Relaxed surfaces of Hf3CaS6 (C2/m)

Miller indices refer to the conventional cell with roughly a = 6.2 Å, b = 10.8 Å, c = 7.0 Å, beta = 107.3°. A slab's termination, or an adsorbate's site, needn't be the most stable one. Unless it was free, the lattice is the bulk crystal's, which may come from another functional.

A (001) slab (4 Ca, 12 Hf and 24 S atoms), relaxed in r2SCAN+rVV10:
40
Lattice="6.2176 0 0 -0.0011 10.7698 0 0 0 28.2352" pbc="T T F"
Ca 0.509 9.866 7.855
S 5.676 0.945 9.289
S 2.597 2.683 9.324
S 5.704 4.487 9.339
S 2.597 6.287 9.325
S 5.676 8.021 9.287
S 2.66 9.866 9.26
Hf 1.568 0.891 10.801
Hf 4.668 2.698 10.798
Hf 1.574 4.489 10.759
Hf 4.666 6.28 10.805
Hf 1.564 8.073 10.806
Hf 4.639 9.864 10.825
S 3.608 0.905 12.312
S 0.534 2.709 12.296
S 3.627 4.465 12.309
S 0.505 6.269 12.302
S 3.642 8.09 12.321
S 0.534 9.853 12.293
Ca 5.708 0.892 14.119
Ca 2.584 6.283 14.116
S 1.569 0.906 15.933
S 4.666 2.71 15.926
S 1.54 4.466 15.939
S 4.684 6.27 15.923
S 1.54 8.092 15.943
S 4.649 9.855 15.914
Hf 3.626 0.895 17.431
Hf 3.624 4.477 17.437
Hf 0.506 6.284 17.434
Hf 3.652 8.081 17.41
Hf 0.51 9.872 17.429
Hf 0.501 2.686 17.477
S 5.696 0.888 18.91
S 2.588 2.688 18.896
S 5.696 4.492 18.912
S 2.616 6.23 18.946
S 2.615 9.924 18.948
S 5.631 8.079 18.975
Ca 1.564 8.078 20.381

A (001) slab (2 Ca, 6 Hf and 12 S atoms), relaxed in r2SCAN+rVV10 with the first 7 atoms held:
20
Lattice="6.2176 0 0 -3.1083 5.3849 0 0 0 26.4339" pbc="T T F"
Ca 2.593 4.49 12.316
S 4.655 0.922 14.118
S 1.546 2.678 14.122
S -1.529 4.492 14.118
Hf 0.521 0.902 15.62
Hf 3.632 2.696 15.62
Hf 0.52 4.493 15.62
S 2.592 0.898 7.521
S -0.518 2.694 7.521
S 2.591 4.487 7.519
Hf 4.664 0.897 8.956
Hf 1.556 2.695 8.956
Hf -1.554 4.488 8.956
S 0.527 0.913 10.485
S 3.636 2.679 10.485
S 0.502 4.488 10.485
S 2.617 0.86 17.154
S -0.564 2.697 17.154
S 2.618 4.534 17.15
Ca 1.558 2.698 18.656

A (131) slab (4 Ca, 12 Hf and 24 S atoms), relaxed in r2SCAN+rVV10:
40
Lattice="8.5871 0 0 4.079 9.7809 0 0 0 23.1197" pbc="T T F"
S 5.617 5.501 7.144
S 7.116 2.323 7.223
S 4.157 8.836 7.411
S 9.652 7.38 7.645
S 4.044 0.856 7.698
S 2.501 4.145 7.666
Ca 8.307 4.833 7.665
Hf 6.4 0.017 7.886
Hf 4.868 3.208 7.861
Hf 3.455 6.51 7.883
S 5.048 3.32 10.239
S 7.299 8.265 10.23
Ca 4.713 9.088 10.153
S 6.523 0.068 10.288
Hf 4.05 0.899 10.331
S 1.675 1.803 10.251
S 8.753 5.014 10.307
S 3.541 6.54 10.287
Hf 9.638 7.403 10.333
Hf 2.565 4.126 10.351
Hf 1.948 1.867 12.789
S 8.062 2.698 12.832
Hf 9.026 5.144 12.786
S 6.536 6.007 12.832
S 9.912 7.533 12.813
Hf 7.512 8.421 12.769
S 4.323 0.962 12.869
S 2.778 4.282 12.89
S 5.029 9.227 12.881
Ca 5.364 3.459 12.967
Hf 8.185 2.749 15.233
Hf 6.622 6.037 15.237
Hf 5.209 9.339 15.259
S 1.954 1.91 15.421
S 9.012 5.167 15.475
Ca 10.357 7.714 15.455
S 7.576 8.402 15.454
S 5.92 3.711 15.708
S 7.469 0.443 15.896
S 4.46 7.045 15.976

A (10-1) slab (4 Ca, 12 Hf and 24 S atoms), relaxed in r2SCAN+rVV10:
40
Lattice="7.8033 0 0 0 10.7689 0 0 0 23.1171" pbc="T T F"
S 6.179 3.618 7.168
S 6.179 7.151 7.168
S 6.107 0 7.42
S 1.715 0 7.675
S 1.787 3.595 7.662
Ca 4.031 5.384 7.671
S 1.787 7.174 7.662
Hf 7.774 1.79 7.879
Hf 7.79 5.384 7.861
Hf 7.774 8.979 7.879
Ca 5.505 0 10.144
S 3.499 1.831 10.236
S 7.621 5.384 10.242
S 3.499 8.938 10.236
Hf 1.731 0 10.306
S 7.633 1.827 10.281
Hf 1.732 3.602 10.345
S 3.554 5.384 10.326
Hf 1.732 7.166 10.345
S 7.633 8.942 10.281
S 1.407 0 12.791
Hf 3.23 1.782 12.772
S 5.132 3.557 12.836
Hf 3.231 5.384 12.811
S 5.132 7.212 12.836
Hf 3.23 8.987 12.772
S 5.144 0 12.875
S 1.463 3.553 12.882
S 1.463 7.216 12.882
Ca 7.26 5.384 12.973
Hf 4.992 3.594 15.238
Hf 4.992 7.175 15.238
Hf 4.975 0 15.256
Ca 0.931 0 15.446
S 3.247 5.384 15.442
S 3.175 1.789 15.455
S 3.175 8.98 15.455
S 6.658 5.384 15.697
S 6.586 1.767 15.949
S 6.586 9.002 15.949
